Relaxed structures: Fm-3m ScSb(100) on I4/mmm Ca4P2O(001)

5 cells of ScSb(100) on 4 of Ca4P2O(001), with [031] along [010]; the film is strained by −3.4% and −3.4% in the plane and +1.3% along its normal. The learned potential PET-MAD placed the film on the substrate, for up to three pairs of terminations. DFT then relaxed up to 6 Å on each side of the interface, with the rest of the substrate held and the rest of the film rigid, and the same atoms of each slab alone.

The interface (48 Ca, 12 O, 24 P, 20 Sb and 20 Sc atoms), relaxed in r2SCAN+rVV10:
124
Lattice="8.9659 0 0 0 8.9659 0 0 0 46.08" pbc="T T F"
Ca 0.003 0.005 6.832
Ca 4.485 0.005 6.832
Ca 0.003 4.488 6.832
Ca 4.485 4.488 6.832
P 2.236 2.239 7.281
P 6.719 2.239 7.281
P 2.236 6.722 7.281
P 6.719 6.722 7.281
Ca 4.48 2.241 9.346
Ca 8.963 2.241 9.346
O -0.001 4.481 9.302
Ca 2.239 4.482 9.343
O 4.482 4.481 9.302
Ca 6.722 4.482 9.343
Ca 4.48 6.724 9.346
Ca 8.963 6.724 9.346
O -0.001 8.964 9.302
Ca 2.239 8.965 9.343
O 4.482 8.964 9.302
Ca 6.722 8.965 9.343
P 2.241 2.241 11.402
P 6.724 2.241 11.402
P 2.241 6.724 11.402
P 6.724 6.724 11.402
Ca 0 0 11.962
Ca 4.483 0 11.962
Ca 0 4.483 11.962
Ca 4.483 4.483 11.962
Ca 2.241 2.241 14.265
Ca 6.724 2.241 14.265
Ca 2.241 6.724 14.265
Ca 6.724 6.724 14.265
P 0 0 14.825
P 4.483 0 14.825
P 0 4.483 14.825
P 4.483 4.483 14.825
Ca 2.241 0 16.866
Ca 6.724 0 16.866
Ca 0 2.241 16.866
O 2.241 2.241 16.866
Ca 4.483 2.241 16.866
O 6.724 2.241 16.866
Ca 2.241 4.483 16.866
Ca 6.724 4.483 16.866
Ca 0 6.724 16.866
O 2.241 6.724 16.866
Ca 4.483 6.724 16.866
O 6.724 6.724 16.866
P 0 0 18.906
P 4.483 0 18.906
P 0 4.483 18.906
P 4.483 4.483 18.906
Ca 2.241 2.241 19.466
Ca 6.724 2.241 19.466
Ca 2.241 6.724 19.466
Ca 6.724 6.724 19.466
Ca 0 0 21.769
Ca 4.483 0 21.769
Ca 0 4.483 21.769
Ca 4.483 4.483 21.769
P 2.241 2.241 22.329
P 6.724 2.241 22.329
P 2.241 6.724 22.329
P 6.724 6.724 22.329
Ca 6.709 4.482 24.35
Ca 8.964 6.708 24.346
Ca 6.741 8.965 24.347
O 4.492 0.02 24.428
Ca 8.949 2.225 24.404
Ca 4.5 2.256 24.407
Ca 2.226 4.5 24.402
O 4.462 4.492 24.428
O 8.956 4.461 24.416
Ca 4.483 6.74 24.352
Ca 2.256 8.947 24.407
O 0.021 8.955 24.416
P 6.725 6.722 26.315
P 6.729 2.236 26.39
P 2.235 6.721 26.389
P 2.241 2.245 26.602
Ca 4.683 0.038 26.936
Ca 8.778 4.447 26.932
Ca 4.443 4.674 26.933
Ca 0.035 8.769 26.936
Sc 2.241 2.256 29.218
Sb 6.724 6.744 29.915
Sb 4.887 1.334 29.97
Sb 8.56 3.187 29.971
Sb 3.168 4.905 29.97
Sb 1.315 8.579 29.972
Sc 7.572 0.496 30.331
Sc 5.875 4.026 30.337
Sc 0.477 5.893 30.331
Sc 4.006 7.591 30.338
Sc 4.889 1.355 33.027
Sc 8.559 3.163 33.027
Sc 3.145 4.906 33.027
Sc 1.337 8.577 33.027
Sb 2.241 2.259 33.097
Sc 6.724 6.743 33.051
Sb 7.604 0.484 33.171
Sb 5.844 4.035 33.173
Sb 0.465 5.861 33.171
Sb 4.017 7.622 33.174
Sb 4.93 1.362 36.009
Sb 8.516 3.155 36.009
Sb 3.137 4.948 36.009
Sb 6.723 6.741 36.009
Sb 1.344 8.535 36.009
Sc 7.62 0.465 36.123
Sc 2.241 2.258 36.123
Sc 5.827 4.051 36.123
Sc 0.448 5.844 36.123
Sc 4.034 7.638 36.123
Sc 4.93 1.367 38.859
Sc 8.517 3.161 38.859
Sc 3.137 4.954 38.859
Sc 6.724 6.747 38.859
Sc 1.344 8.54 38.859
Sb 7.622 0.468 39.239
Sb 2.242 2.261 39.239
Sb 5.828 4.055 39.239
Sb 0.449 5.848 39.239
Sb 4.035 7.641 39.239

The strained slab of Fm-3m ScSb(100) alone (20 Sb and 20 Sc atoms), relaxed in r2SCAN+rVV10:
40
Lattice="8.9659 0 0 0 8.9659 0 0 0 22.4" pbc="T T F"
Sb 4.931 1.369 6.594
Sb 8.517 3.162 6.595
Sb 3.138 4.955 6.595
Sb 6.724 6.749 6.594
Sb 1.345 8.542 6.594
Sc 7.621 0.472 6.915
Sc 2.241 2.266 6.916
Sc 5.828 4.059 6.916
Sc 0.448 5.852 6.916
Sc 4.035 7.645 6.915
Sc 4.93 1.366 9.636
Sc 8.517 3.159 9.637
Sc 3.137 4.952 9.636
Sc 6.723 6.745 9.636
Sc 1.344 8.538 9.636
Sb 7.62 0.469 9.793
Sb 2.24 2.262 9.793
Sb 5.827 4.056 9.793
Sb 0.447 5.849 9.793
Sb 4.034 7.642 9.793
Sb 4.929 1.361 12.634
Sb 8.515 3.154 12.634
Sb 3.135 4.947 12.634
Sb 6.722 6.74 12.634
Sb 1.342 8.533 12.634
Sc 7.619 0.464 12.748
Sc 2.24 2.257 12.748
Sc 5.826 4.05 12.748
Sc 0.447 5.843 12.748
Sc 4.033 7.636 12.748
Sc 4.929 1.366 15.484
Sc 8.515 3.159 15.484
Sc 3.136 4.952 15.484
Sc 6.722 6.746 15.484
Sc 1.343 8.539 15.484
Sb 7.62 0.467 15.863
Sb 2.241 2.26 15.863
Sb 5.827 4.053 15.863
Sb 0.448 5.846 15.863
Sb 4.034 7.64 15.863
